Relaxed point defects in TeLa2H2F2 (R-3m)

Each is one defect in a periodic cell, named by the atoms that it adds and removes. Nearby atoms may have rearranged, and its site needn't be the most stable one. Unless it was free, the lattice is the bulk crystal's, which may come from another functional.

F in place of one Te atom (F15H14La14Te6, charge +1), relaxed in r2SCAN:
49
Lattice="-2.105 -6.0765 8.0548 -6.3149 -1.2153 -8.0548 4.2099 -4.8612 -8.0548" pbc="T T T"
F -2.109 -6.056 -15.006
H -2.098 -6.081 -12.583
La -2.103 -6.077 -10.303
Te -2.146 -8.568 -8.089
Te 0.065 -4.886 -8.089
Te -4.228 -4.797 -8.094
La -2.182 -10.99 -5.792
La -4.225 -7.255 -5.788
La -0.027 -7.334 -5.787
La -2.059 -3.654 -5.789
La 2.194 -3.696 -5.795
La -6.318 -3.561 -5.79
F -0.033 -9.772 -5.56
F -4.204 -9.721 -5.58
F -2.105 -6.079 -5.628
F 2.108 -6.077 -5.609
F -6.333 -6.019 -5.567
F -4.215 -2.436 -5.62
F 0.058 -2.442 -5.565
H -2.109 -8.487 -4.72
H -4.183 -4.854 -4.724
H -0.003 -4.888 -4.723
H -1.998 -10.915 -3.386
H 0.008 -7.392 -3.375
H -4.286 -7.254 -3.382
H -6.343 -3.749 -3.387
H -2.036 -3.602 -3.379
H 2.041 -3.571 -3.395
F -4.163 -9.737 -2.6
F -2.096 -6.078 -2.571
F 2.1 -6.034 -2.606
F -4.242 -2.462 -2.606
La -6.235 -8.543 -2.433
La 2.104 -8.424 -2.429
La -2.178 -1.263 -2.428
F 0.122 -9.79 -2.317
La -2.045 -8.517 -2.329
F -6.423 -6.148 -2.333
La -4.238 -4.904 -2.333
La -0.014 -4.807 -2.332
F -0.001 -2.302 -2.346
Te -4.226 -7.315 -0.047
Te 0.04 -7.3 -0.044
Te -2.118 -3.605 -0.048
La -2.102 -6.08 2.248
H -4.214 -7.358 3.275
H 0.053 -7.254 3.276
H -2.149 -3.615 3.274
H -2.104 -6.073 4.65

F in place of one La atom (F15H14La13Te7, charge -2), loosely relaxed in r2SCAN:
49
Lattice="-2.105 -6.0765 8.0548 -6.3149 -1.2153 -8.0548 4.2099 -4.8612 -8.0548" pbc="T T T"
H -2.127 -6.085 -13.012
F -1.605 -5.812 -9.482
Te -0.291 -5.018 -8.313
Te 4.099 -4.829 -8.061
Te -2.108 -8.544 -7.995
Te -4.269 -4.866 -7.983
La -4.224 -7.246 -5.767
La -2.157 -10.967 -5.724
La -0.029 -7.368 -5.747
F 2.021 -6.053 -5.709
La -2.138 -3.661 -5.737
La -6.337 -3.59 -5.711
La 2.233 -3.655 -5.567
F 0.029 -2.534 -5.647
F -4.202 -2.425 -5.569
F 0.006 -9.782 -5.474
F -4.2 -9.675 -5.51
F -6.35 -6.086 -5.492
F -2.11 -6.085 -5.536
H -2.098 -8.485 -4.768
H 0.004 -4.92 -4.782
H 2.056 -8.458 -4.715
H -4.175 -4.831 -4.726
H -1.848 -10.768 -3.421
H -0.157 -7.344 -3.406
H -4.151 -7.083 -3.433
H -6.301 -3.957 -3.406
H -1.906 -3.732 -3.423
H 1.85 -3.513 -3.333
F -4.224 -9.478 -2.695
F 1.95 -6.164 -2.68
F -3.986 -2.546 -2.724
F 0.051 -9.674 -2.406
La -2.126 -8.49 -2.383
F -6.328 -6.172 -2.382
F -2.096 -6.05 -2.421
F -0.05 -2.4 -2.378
La -2.128 -1.193 -2.382
La 2.167 -8.454 -2.295
La 0.04 -4.867 -2.319
La -4.252 -4.83 -2.311
La -6.319 -8.585 -2.249
Te -0.027 -7.376 0.032
Te -4.208 -7.309 0.024
Te -2.126 -3.665 0.021
La -2.102 -6.124 2.297
H -4.132 -7.377 3.296
H -0.029 -7.308 3.372
H -2.127 -6.101 4.652

F in place of one La atom (F15H14La13Te7, charge -4), relaxed in r2SCAN:
49
Lattice="-2.105 -6.0765 8.0548 -6.3149 -1.2153 -8.0548 4.2099 -4.8612 -8.0548" pbc="T T T"
H -2.121 -6.386 -13.379
F -2.109 -4.595 -12.123
Te -2.05 -8.519 -8.026
Te -4.246 -4.925 -7.969
Te 0.101 -4.851 -7.896
F -4.281 -9.644 -6.167
La -4.25 -7.324 -5.757
La -6.299 -3.694 -5.75
La -0.055 -7.361 -5.722
La -2.045 -3.68 -5.724
La -2.354 -10.998 -5.528
F -6.374 -6.175 -5.452
F 2.06 -6.212 -5.483
F -2.136 -6.125 -5.49
La 2.289 -3.776 -5.509
F -4.159 -2.505 -5.485
F -0.09 -9.776 -5.396
F 0.057 -2.476 -5.427
H -2.289 -8.57 -4.668
H -4.226 -4.925 -4.69
H -6.207 -8.598 -4.636
H -0.033 -4.969 -4.646
H -2.038 -1.308 -4.612
H -0.191 -7.364 -3.377
H -4.233 -7.334 -3.367
H -6.312 -3.972 -3.423
H -2.033 -3.814 -3.377
H -1.764 -10.783 -3.298
H 1.728 -3.563 -3.29
F 1.936 -6.184 -2.626
F -4.062 -2.521 -2.617
F -6.309 -6.189 -2.403
F -2.188 -6.116 -2.425
F -0.117 -2.446 -2.36
F 0.084 -9.667 -2.33
La -0.01 -4.898 -2.282
La -4.262 -4.829 -2.295
La -6.303 -8.641 -2.234
La -2.158 -8.571 -2.231
La 2.179 -8.47 -2.24
La -2.178 -1.179 -2.225
F -4.218 -9.524 -1.955
Te 0.023 -0.087 -0.064
Te -0.108 -7.278 0.012
Te -2.146 -3.701 0.064
Te -4.256 -7.238 0.157
La -2.188 -6.133 2.379
H -2.178 -3.752 3.4
H -2.138 -6.129 4.71

F in place of one La atom (F15H14La13Te7, charge -3, atomic moments summing to 0.6 μB), relaxed in r2SCAN:
49
Lattice="-2.105 -6.0765 8.0548 -6.3149 -1.2153 -8.0548 4.2099 -4.8612 -8.0548" pbc="T T T"
H -2.105 -6.373 -13.339
F -2.128 -4.541 -12.113
Te -2.016 -8.308 -8.111
Te 0.012 -4.979 -7.962
Te -4.26 -4.943 -7.964
F -4.161 -9.628 -6.192
La -6.309 -3.703 -5.752
La -0.027 -7.365 -5.666
La -4.243 -7.313 -5.735
La -2.059 -3.687 -5.716
La -2.327 -11.039 -5.463
F 2.068 -6.185 -5.501
F -2.125 -6.123 -5.479
La 2.338 -3.746 -5.484
F -4.165 -2.52 -5.488
F 0.052 -2.503 -5.473
F -0.103 -9.78 -5.402
F -6.381 -6.186 -5.441
H -2.257 -8.559 -4.662
H -4.216 -4.934 -4.696
H -6.187 -8.617 -4.647
H -0.032 -4.977 -4.641
H -2.055 -1.317 -4.639
H -4.242 -7.324 -3.351
H -6.324 -3.986 -3.437
H -2.021 -3.797 -3.364
H -1.788 -10.805 -3.272
H -0.15 -7.383 -3.336
H 1.735 -3.557 -3.288
F 1.934 -6.181 -2.62
F -4.062 -2.53 -2.643
F -6.328 -6.172 -2.362
F -2.174 -6.128 -2.436
F 0.057 -9.693 -2.338
La 2.145 -8.472 -2.283
La -0.005 -4.901 -2.269
La -4.255 -4.846 -2.323
F -0.101 -2.445 -2.343
La -6.31 -8.631 -2.224
La -2.171 -8.574 -2.24
La -2.162 -1.212 -2.25
F -4.224 -9.514 -1.918
Te -0.024 -0.037 -0.053
Te -0.112 -7.345 0.033
Te -2.156 -3.704 0.061
Te -4.301 -7.193 0.16
La -2.189 -6.143 2.362
H -2.198 -3.737 3.378
H -2.14 -6.134 4.692

H in place of one Te atom (F14H15La14Te6, charge +1), loosely relaxed in r2SCAN:
49
Lattice="-2.105 -6.0765 8.0548 -6.3149 -1.2153 -8.0548 4.2099 -4.8612 -8.0548" pbc="T T T"
H -2.119 -6.079 -14.988
H -2.097 -6.078 -12.683
La -2.103 -6.078 -10.336
Te -2.139 -8.56 -8.092
Te 0.05 -4.888 -8.092
Te -4.221 -4.812 -8.094
La -2.162 -10.977 -5.777
La -4.222 -7.265 -5.788
La -0.021 -7.324 -5.787
La -2.066 -3.654 -5.79
La 2.174 -3.687 -5.778
La -6.313 -3.577 -5.776
F -0.021 -9.76 -5.57
F -4.205 -9.729 -5.602
F -2.108 -6.081 -5.615
F 2.104 -6.078 -5.596
F -6.33 -6.043 -5.559
F -4.214 -2.432 -5.628
F 0.04 -2.435 -5.56
H -2.108 -8.501 -4.719
H -0.002 -4.877 -4.72
H -4.188 -4.846 -4.722
H -2.019 -10.926 -3.378
H 0.006 -7.385 -3.38
H -4.278 -7.26 -3.382
H -6.346 -3.723 -3.382
H -2.041 -3.603 -3.377
H 2.056 -3.584 -3.385
F -4.166 -9.736 -2.604
F -2.096 -6.073 -2.567
F 2.101 -6.036 -2.606
F -4.238 -2.458 -2.611
La -6.231 -8.538 -2.418
La 2.102 -8.426 -2.418
F -6.414 -6.136 -2.353
F 0.008 -2.307 -2.357
La -2.172 -1.264 -2.415
F 0.111 -9.787 -2.331
La -2.05 -8.511 -2.322
La -4.233 -4.899 -2.327
La -0.013 -4.811 -2.327
Te -4.222 -7.307 -0.046
Te 0.034 -7.298 -0.042
Te -2.116 -3.603 -0.044
La -2.101 -6.077 2.256
H -4.226 -7.342 3.286
H 0.055 -7.277 3.288
H -2.135 -3.62 3.279
H -2.105 -6.072 4.654

H in place of one La atom (F14H15La13Te7, charge -2), relaxed in r2SCAN:
49
Lattice="-2.105 -6.0765 8.0548 -6.3149 -1.2153 -8.0548 4.2099 -4.8612 -8.0548" pbc="T T T"
H -2.137 -6.102 -13.082
H -1.886 -5.003 -8.234
Te -4.156 -4.873 -8.07
Te -0.088 -4.938 -8.127
Te 4.123 -4.901 -8.106
Te -2.105 -8.556 -8.049
La -2.184 -10.977 -5.764
La -0.027 -7.387 -5.781
La -4.208 -7.288 -5.798
F 2.043 -6.115 -5.661
La -2.095 -3.651 -5.738
La 2.148 -3.698 -5.703
La -6.32 -3.603 -5.727
F -4.241 -9.711 -5.557
F -6.31 -6.073 -5.569
F -2.09 -6.085 -5.609
F 0.025 -2.465 -5.562
F -4.195 -2.448 -5.596
F -0.01 -9.789 -5.526
H -2.135 -8.492 -4.784
H -0.006 -4.904 -4.752
H -2.06 -1.304 -4.767
H -4.15 -4.854 -4.743
H -1.84 -10.792 -3.485
H -0.151 -7.396 -3.441
H -4.197 -7.182 -3.44
H -6.306 -3.988 -3.446
H -1.963 -3.703 -3.422
H 1.853 -3.526 -3.436
F 1.948 -6.196 -2.712
F -4.061 -2.544 -2.686
F -4.199 -9.586 -2.627
F -2.102 -6.08 -2.504
F 0.043 -9.716 -2.401
La -2.119 -8.541 -2.394
F -6.321 -6.185 -2.416
La 0.053 -4.886 -2.363
F -0.037 -2.422 -2.421
La -2.159 -1.233 -2.403
La -6.292 -8.596 -2.329
La 2.165 -8.486 -2.322
La -4.246 -4.846 -2.334
Te -4.193 -7.327 0
Te -0.005 -7.329 -0.009
Te -2.077 -3.668 -0.014
La -2.093 -6.103 2.274
H -0.002 -7.267 3.316
H -2.142 -3.67 3.311
H -2.13 -6.109 4.621

Te in place of one F atom (F13H14La14Te8, charge -1), loosely relaxed in r2SCAN:
49
Lattice="-2.105 -6.0765 8.0548 -6.3149 -1.2153 -8.0548 4.2099 -4.8612 -8.0548" pbc="T T T"
H -2.101 -6.071 -12.767
H -2.169 -8.469 -11.414
H 0.001 -4.935 -11.41
H -4.139 -4.821 -11.412
La -2.099 -6.072 -10.368
Te -4.195 -4.868 -8.051
Te -2.11 -8.488 -8.048
Te -0.01 -4.874 -8.044
La 0.237 -7.453 -5.867
La -4.471 -7.417 -5.874
La -2.1 -3.364 -5.872
La -2.136 -10.921 -5.771
La 2.111 -3.686 -5.762
La -6.287 -3.625 -5.767
F -4.243 -9.758 -5.539
F 2.162 -6.098 -5.546
F -4.229 -2.37 -5.549
Te -2.106 -6.077 -4.671
H -4.583 -4.696 -4.654
H -2.015 -8.914 -4.643
H 0.352 -4.627 -4.63
H -4.376 -7.415 -3.417
H 0.184 -7.368 -3.403
H -2.135 -3.449 -3.412
F 0.003 -9.739 -2.565
F -6.321 -6.06 -2.572
F 0.02 -2.428 -2.566
F -4.185 -9.736 -2.486
F 2.117 -6.049 -2.482
F -4.229 -2.436 -2.48
La -6.314 -8.519 -2.352
La -2.107 -8.49 -2.418
La -4.192 -4.856 -2.415
La -0.002 -4.873 -2.414
La 2.122 -8.499 -2.342
La -2.112 -1.205 -2.339
F -2.105 -6.072 -1.907
Te -0.021 -7.398 -0.072
Te -4.293 -7.238 -0.077
Te -2.002 -3.61 -0.068
La -2.107 -6.091 2.228
F -2.069 -8.448 2.425
F -4.155 -4.941 2.397
F -0.091 -4.871 2.415
H -4.191 -7.262 3.298
H -0.036 -7.29 3.285
H -2.089 -3.676 3.299
H -2.103 -6.082 4.628
Te -2.102 -6.076 8.005

Te in place of one H atom (F14H13La14Te8, charge -1), relaxed in r2SCAN:
49
Lattice="-2.105 -6.0765 8.0548 -6.3149 -1.2153 -8.0548 4.2099 -4.8612 -8.0548" pbc="T T T"
Te -2.117 -6.079 -12.442
F 0.001 -7.273 -10.363
F -2.112 -3.658 -10.35
F -4.184 -7.291 -10.348
La -2.084 -6.07 -9.636
Te -2.05 -8.665 -8.002
Te -4.369 -4.83 -8.004
Te 0.13 -4.735 -8.005
La -1.945 -10.941 -5.803
F -4.202 -9.579 -5.776
La -4.204 -7.297 -5.767
La 0.002 -7.289 -5.767
F 1.977 -6.147 -5.787
La -6.396 -3.793 -5.813
La -2.112 -3.653 -5.769
La 2.022 -3.501 -5.812
F -4.091 -2.511 -5.767
F -2.101 -6.078 -5.707
F 0.074 -9.672 -5.484
F -6.312 -6.172 -5.479
F -0.087 -2.388 -5.483
H -2.091 -8.451 -4.737
H -4.164 -4.901 -4.74
H -0.045 -4.869 -4.744
H -1.814 -10.747 -3.389
H -4.206 -7.374 -3.388
H 0.072 -7.245 -3.389
H -6.283 -4.003 -3.41
H -2.168 -3.61 -3.393
H 1.784 -3.489 -3.413
F -2.098 -6.075 -2.678
F 0.082 -9.642 -2.465
F -6.28 -6.174 -2.458
La -2.089 -8.509 -2.365
La -4.213 -4.863 -2.368
La 0.009 -4.847 -2.367
F -0.092 -2.402 -2.447
La -6.347 -8.551 -2.319
La 2.175 -8.506 -2.32
La -2.121 -1.154 -2.328
Te -4.141 -7.288 -0.051
Te -0.032 -7.234 -0.052
Te -2.138 -3.705 -0.056
La -2.107 -6.078 2.284
H -4.218 -7.253 3.317
H -0.021 -7.317 3.32
H -2.071 -3.647 3.32
H -2.104 -6.083 4.655
Te -2.104 -6.065 7.986

Te in place of one La atom (F14H14La13Te8, charge +1), loosely relaxed in r2SCAN:
49
Lattice="-2.105 -6.0765 8.0548 -6.3149 -1.2153 -8.0548 4.2099 -4.8612 -8.0548" pbc="T T T"
H -2.112 -6.077 -12.947
Te -2.116 -6.071 -9.463
Te -2.074 -8.524 -8.142
Te -0.023 -4.868 -8.14
Te -4.23 -4.846 -8.144
F -2.11 -6.08 -5.831
La -4.24 -7.264 -5.729
La -0.007 -7.342 -5.706
La -2.067 -3.635 -5.712
La -2.131 -11.092 -5.612
F -4.115 -9.679 -5.553
F -0.045 -9.745 -5.557
La -6.431 -3.56 -5.596
La 2.253 -3.596 -5.615
F 0.038 -2.47 -5.562
F -6.312 -6.037 -5.546
F 2.016 -6.019 -5.539
F -4.223 -2.536 -5.53
H -2.09 -8.389 -4.757
H -4.114 -4.928 -4.759
H -0.115 -4.92 -4.755
H -0.032 -7.335 -3.377
H -4.229 -7.226 -3.392
H -2.038 -3.671 -3.383
H 1.915 -3.547 -3.357
H -1.911 -10.811 -3.348
H -6.314 -3.87 -3.346
F -2.101 -6.082 -2.579
F -4.218 -9.594 -2.546
F 2.027 -6.14 -2.494
F -4.091 -2.485 -2.545
F -0.018 -2.415 -2.456
F 0.029 -9.719 -2.44
La -6.315 -8.488 -2.367
La -2.121 -8.503 -2.381
F -6.313 -6.106 -2.443
La 0.012 -4.89 -2.379
La -4.185 -4.844 -2.386
La -2.085 -1.228 -2.359
La 2.099 -8.518 -2.348
Te -4.258 -7.256 0.012
Te -0.007 -7.348 0.008
Te -2.038 -3.632 0.014
Te -0.009 -0.02 0.01
La -2.105 -6.086 2.253
H -4.21 -7.349 3.302
H 0.058 -7.279 3.299
H -2.148 -3.611 3.313
H -2.101 -6.081 4.634

Te in place of one La atom (F14H14La13Te8, charge +3), loosely relaxed in r2SCAN:
49
Lattice="-2.105 -6.0765 8.0548 -6.3149 -1.2153 -8.0548 4.2099 -4.8612 -8.0548" pbc="T T T"
H -1.932 -5.797 -12.738
H -2.399 -7.624 -11.559
H -3.741 -5.597 -11.481
Te -2.119 -6.014 -11.048
Te -1.774 -7.799 -8.118
Te -0.296 -5.34 -8.084
Te -4.224 -4.867 -8.078
La -6.296 -3.799 -5.919
La -1.974 -10.855 -5.787
La 2.032 -3.588 -5.817
F -4.168 -9.725 -5.654
La -4.162 -7.261 -5.717
La -2.26 -3.642 -5.721
F -0.089 -2.555 -5.683
F 2.279 -6.002 -5.558
La 0.144 -7.245 -5.483
F -6.321 -6.178 -5.488
F -4.344 -2.33 -5.529
F 0.066 -9.691 -5.447
F -2.093 -6.016 -5.319
H -2.118 -8.511 -4.733
H -4.297 -4.8 -4.695
H 2.163 -8.431 -4.622
H 0.236 -4.891 -4.55
H -2.16 -10.866 -3.455
H -4.325 -7.139 -3.314
H -2.006 -3.747 -3.287
H -0.173 -7.551 -3.2
F -4.424 -9.595 -2.754
F -4.108 -2.536 -2.767
F 0.184 -2.518 -2.602
F 1.856 -6.31 -2.443
F -2.118 -6.178 -2.433
F -6.389 -5.686 -2.437
F -0.186 -9.912 -2.325
La -2.248 -8.597 -2.33
La -4.096 -4.873 -2.26
La -2.047 -1.381 -2.307
La 1.827 -8.621 -2.228
La -6.357 -8.275 -2.237
La -0.061 -4.948 -2.148
Te -4.228 -7.274 0.024
Te 2.056 -10.887 0.071
Te -0.088 -7.387 0.058
Te -2.118 -3.682 0.054
La -2.108 -6.155 2.341
H -4.207 -7.325 3.337
H -0.09 -7.442 3.405
H -2.134 -6.065 4.78

Te in place of one La atom (F14H14La13Te8, charge -3), relaxed in r2SCAN:
49
Lattice="-2.105 -6.0765 8.0548 -6.3149 -1.2153 -8.0548 4.2099 -4.8612 -8.0548" pbc="T T T"
Te -2.116 -6.071 -16.007
H -2.113 -6.068 -13.43
Te -2.137 -6.085 -11.717
Te -2.06 -8.501 -8.01
Te -4.245 -4.91 -8.012
Te -0.049 -4.814 -8.017
La -0.014 -7.259 -5.752
La -2.027 -10.866 -5.654
La -4.197 -7.313 -5.743
F 2.049 -6.125 -5.659
La -6.311 -3.761 -5.66
La -2.158 -3.667 -5.75
La 1.976 -3.609 -5.66
F -4.245 -9.666 -5.628
F -4.168 -2.435 -5.635
F -2.12 -6.079 -5.505
F 0.046 -9.663 -5.428
F -6.313 -6.158 -5.44
F -0.101 -2.41 -5.432
H -2.156 -8.49 -4.706
H 0.01 -4.908 -4.706
H -4.191 -4.826 -4.715
H -1.668 -10.622 -3.406
H -0.189 -7.335 -3.42
H -4.159 -7.067 -3.432
H -6.273 -4.207 -3.414
H -1.973 -3.831 -3.437
H 1.585 -3.409 -3.416
F -4.237 -9.378 -2.508
F -3.918 -2.582 -2.515
F 1.837 -6.232 -2.427
F -2.108 -6.086 -2.377
F 0.117 -9.623 -2.28
La -2.09 -8.505 -2.283
F -6.306 -6.232 -2.274
La -4.222 -4.883 -2.292
La -0.025 -4.844 -2.287
F -0.164 -2.373 -2.279
La -6.389 -8.609 -2.205
La 2.214 -8.492 -2.205
La -2.179 -1.108 -2.205
Te -4.191 -7.267 0.088
Te -0.051 -7.282 0.088
Te -2.12 -3.689 0.082
La -2.122 -6.081 2.393
H -0.059 -7.312 3.427
H -4.224 -7.238 3.427
H -2.074 -3.656 3.426
H -2.121 -6.082 4.766

Te in place of one La atom (F14H14La13Te8, charge +2, atomic moments summing to 0.6 μB), loosely relaxed in r2SCAN:
49
Lattice="-2.105 -6.0765 8.0548 -6.3149 -1.2153 -8.0548 4.2099 -4.8612 -8.0548" pbc="T T T"
H -1.698 -5.815 -12.412
H -2.46 -7.662 -11.454
H -3.691 -5.589 -11.472
Te -2.199 -6.099 -10.816
Te -2.065 -8.378 -8.061
Te -0.081 -4.964 -8.06
Te -4.173 -4.91 -8.093
Te 4.164 -4.841 -8.02
La -6.291 -3.793 -5.94
La -1.969 -10.846 -5.799
La 2 -3.597 -5.85
La -4.177 -7.343 -5.73
La 0.062 -7.225 -5.654
La -2.219 -3.636 -5.742
F -4.234 -9.835 -5.554
F -6.315 -6.16 -5.563
F -0.083 -2.472 -5.572
F -4.344 -2.359 -5.557
F 2.289 -5.993 -5.526
F 0.072 -9.659 -5.447
F -2.104 -6.049 -5.43
H -2.158 -8.522 -4.75
H -4.3 -4.798 -4.69
H 0.151 -4.877 -4.61
H -1.925 -10.823 -3.441
H -0.159 -7.46 -3.317
H -4.302 -7.196 -3.322
H -2.07 -3.71 -3.309
F -4.381 -9.65 -2.709
F -4.209 -2.522 -2.695
F -6.379 -5.807 -2.588
F 0.177 -2.529 -2.617
F -0.064 -9.804 -2.354
F 1.804 -6.229 -2.415
F -2.147 -6.15 -2.447
La -2.201 -8.611 -2.333
La -6.343 -8.316 -2.253
La -4.148 -4.884 -2.257
La -2.134 -1.285 -2.341
La 1.911 -8.55 -2.223
La -0.125 -4.92 -2.194
Te -4.209 -7.294 0.014
Te -2.159 -3.636 0.027
Te -0.101 -7.342 0.054
La -2.116 -6.113 2.348
H -4.234 -7.302 3.316
H -0.058 -7.385 3.393
H -2.008 -3.547 3.413
H -2.137 -6.083 4.765

Te in place of one La atom (F14H14La13Te8, charge -2, atomic moments summing to 0.6 μB), loosely relaxed in r2SCAN:
49
Lattice="-2.105 -6.0765 8.0548 -6.3149 -1.2153 -8.0548 4.2099 -4.8612 -8.0548" pbc="T T T"
Te -2.133 -6.065 -15.986
H -1.996 -6.021 -13.11
Te -2.089 -6.047 -11.412
Te -2.075 -8.467 -8.047
Te -4.216 -4.906 -8.02
Te -0.018 -4.83 -8.024
La -2.017 -10.857 -5.814
La -4.187 -7.318 -5.747
La 0.022 -7.238 -5.75
La -6.285 -3.755 -5.669
La -2.145 -3.665 -5.744
La 2 -3.59 -5.664
F -4.222 -9.708 -5.594
F -4.189 -2.402 -5.615
F 0.031 -9.664 -5.491
F -6.304 -6.144 -5.462
F -2.107 -6.081 -5.494
F 2.151 -6.068 -5.506
F -0.078 -2.402 -5.463
H -2.135 -8.519 -4.711
H 0.023 -4.902 -4.726
H -4.188 -4.809 -4.708
H -2.137 -10.877 -3.452
H -0.191 -7.354 -3.397
H -4.161 -7.044 -3.429
H -6.342 -4.161 -3.41
H -1.87 -3.75 -3.43
H 1.597 -3.42 -3.415
F 1.869 -6.226 -2.582
F -3.883 -2.63 -2.562
F -0.001 -9.718 -2.451
F -4.231 -9.336 -2.533
F -2.116 -6.054 -2.39
La -2.102 -8.463 -2.279
F -6.344 -6.212 -2.284
La -4.263 -4.901 -2.28
La -0.011 -4.842 -2.288
La -6.381 -8.584 -2.202
La 2.144 -8.507 -2.242
F -0.112 -2.376 -2.225
La -2.143 -1.188 -2.209
Te -0.022 -7.29 0.047
Te -4.167 -7.281 0.068
Te -2.108 -3.671 0.089
La -2.115 -6.072 2.369
H -0.041 -7.313 3.415
H -4.237 -7.207 3.422
H -2.103 -3.676 3.403
H -2.122 -6.101 4.772

La in place of one F atom (F13H14La15Te7, charge +2, atomic moments summing to 1.3 μB), relaxed in r2SCAN:
49
Lattice="-2.105 -6.0765 8.0548 -6.3149 -1.2153 -8.0548 4.2099 -4.8612 -8.0548" pbc="T T T"
H -2.091 -6.073 -12.751
H -2.07 -8.505 -11.37
H -4.229 -4.896 -11.378
H -0.013 -4.827 -11.374
La -2.1 -6.074 -10.376
Te -2.128 -8.436 -7.997
Te -4.121 -4.873 -7.997
Te -0.041 -4.911 -8.013
Te -6.311 -1.22 -8.048
La -4.543 -7.479 -5.944
La 0.316 -7.474 -5.931
La -2.076 -3.279 -5.933
La -2.158 -10.894 -5.749
La 2.089 -3.729 -5.749
La -6.232 -3.631 -5.739
F -6.374 -6.053 -5.55
F -4.279 -9.786 -5.528
F -0.005 -9.776 -5.535
F 2.19 -6.105 -5.492
F -4.212 -2.356 -5.503
F 0.065 -2.407 -5.511
H -2.155 -8.433 -4.752
H -0.081 -4.947 -4.762
H -4.156 -4.893 -4.734
La -2.135 -6.089 -4.405
H -4.055 -7.204 -3.504
H -0.178 -7.193 -3.501
H -2.128 -3.841 -3.506
F -4.267 -9.709 -2.518
F 0.019 -9.693 -2.538
F -6.3 -6.091 -2.526
F 2.119 -6.131 -2.5
F -4.165 -2.382 -2.5
F -0.019 -2.434 -2.528
La -6.366 -8.517 -2.288
La 2.15 -8.542 -2.27
La -2.085 -1.154 -2.278
La -2.146 -8.632 -2.239
La -4.293 -4.754 -2.231
La 0.131 -4.834 -2.225
F -2.084 -6.061 -2.087
Te -4.266 -7.166 -0.051
Te -0.1 -7.413 -0.044
Te -1.953 -3.651 -0.044
La -2.113 -6.076 2.32
H -4.169 -7.262 3.349
H -0.03 -7.264 3.344
H -2.097 -3.687 3.351
H -2.1 -6.078 4.734

La in place of one F atom (F13H14La15Te7, charge +4), loosely relaxed in r2SCAN:
49
Lattice="-2.105 -6.0765 8.0548 -6.3149 -1.2153 -8.0548 4.2099 -4.8612 -8.0548" pbc="T T T"
Te -2.103 -6.074 -16.07
H -2.101 -6.072 -12.737
H -2.036 -8.513 -11.337
H -4.256 -4.923 -11.343
H -0.034 -4.801 -11.344
La -2.1 -6.073 -10.355
Te -2.123 -8.395 -7.916
Te -4.094 -4.904 -7.918
Te -0.083 -4.932 -7.915
La -4.64 -7.505 -5.977
La 0.398 -7.548 -5.957
La -2.079 -3.174 -5.963
La -2.17 -10.898 -5.724
La 2.1 -3.728 -5.722
La -6.242 -3.618 -5.72
F -4.27 -9.767 -5.477
F -0.01 -9.795 -5.5
F 2.179 -6.109 -5.467
F -6.378 -6.035 -5.499
F -4.22 -2.359 -5.459
F 0.066 -2.411 -5.471
La -2.113 -6.067 -4.821
H -2.056 -8.325 -4.68
H -4.075 -4.986 -4.678
H -0.163 -4.939 -4.68
H -3.908 -7.197 -3.692
H -0.25 -7.088 -3.673
H -2.162 -3.959 -3.672
F -4.289 -9.692 -2.49
F 0.001 -9.648 -2.51
F 2.12 -6.156 -2.482
F -6.25 -6.109 -2.499
F -2.115 -6.075 -2.467
F -0.06 -2.463 -2.499
F -4.142 -2.377 -2.475
La -2.184 -8.634 -2.218
La 2.186 -8.564 -2.242
La -6.408 -8.541 -2.25
La 0.146 -4.862 -2.221
La -4.276 -4.729 -2.206
La -2.089 -1.112 -2.242
Te -0.158 -7.408 -0.059
Te -4.233 -7.118 -0.06
Te -1.934 -3.715 -0.054
La -2.111 -6.085 2.387
H -0.056 -7.266 3.365
H -4.166 -7.244 3.372
H -2.088 -3.704 3.37
H -2.106 -6.078 4.793

La in place of one F atom (F13H14La15Te7, charge -2), loosely relaxed in r2SCAN:
49
Lattice="-2.105 -6.0765 8.0548 -6.3149 -1.2153 -8.0548 4.2099 -4.8612 -8.0548" pbc="T T T"
H -2.103 -6.061 -12.758
H -2.103 -8.479 -11.415
H -4.188 -4.856 -11.429
H -0.013 -4.871 -11.408
La -2.097 -6.074 -10.355
Te -2.13 -8.452 -8.05
Te -0.029 -4.924 -8.058
Te -4.168 -4.834 -8.059
La -4.413 -7.381 -5.942
La 0.177 -7.418 -5.936
La -2.101 -3.43 -5.931
La -2.125 -10.912 -5.758
La 2.095 -3.671 -5.773
La -6.297 -3.641 -5.766
F 0.015 -9.795 -5.585
F -6.376 -6.039 -5.57
F 0.052 -2.414 -5.553
F -4.231 -9.765 -5.54
F 2.158 -6.052 -5.539
F -4.258 -2.388 -5.53
H -0.073 -4.921 -4.765
H -2.065 -8.479 -4.723
H -4.155 -4.904 -4.746
La -2.111 -6.123 -4.239
H -4.112 -7.23 -3.425
H -0.119 -7.234 -3.407
H -2.102 -3.805 -3.437
F 0.05 -9.742 -2.564
F -6.341 -6.095 -2.571
F -0.007 -2.392 -2.567
F -4.237 -9.73 -2.5
F 2.126 -6.088 -2.503
F -4.192 -2.4 -2.511
La -6.315 -8.51 -2.308
La 2.127 -8.486 -2.267
La 0.068 -4.82 -2.258
La -2.103 -1.203 -2.279
La -2.099 -8.613 -2.216
La -4.284 -4.802 -2.226
F -2.105 -6.064 -1.847
Te 2.104 -10.93 -0.005
Te -0.041 -7.424 -0.036
Te -4.319 -7.202 -0.041
Te -1.957 -3.603 -0.038
La -2.098 -6.092 2.276
H -4.205 -7.291 3.383
H -0.022 -7.272 3.363
H -2.1 -3.644 3.379
H -2.101 -6.081 4.686
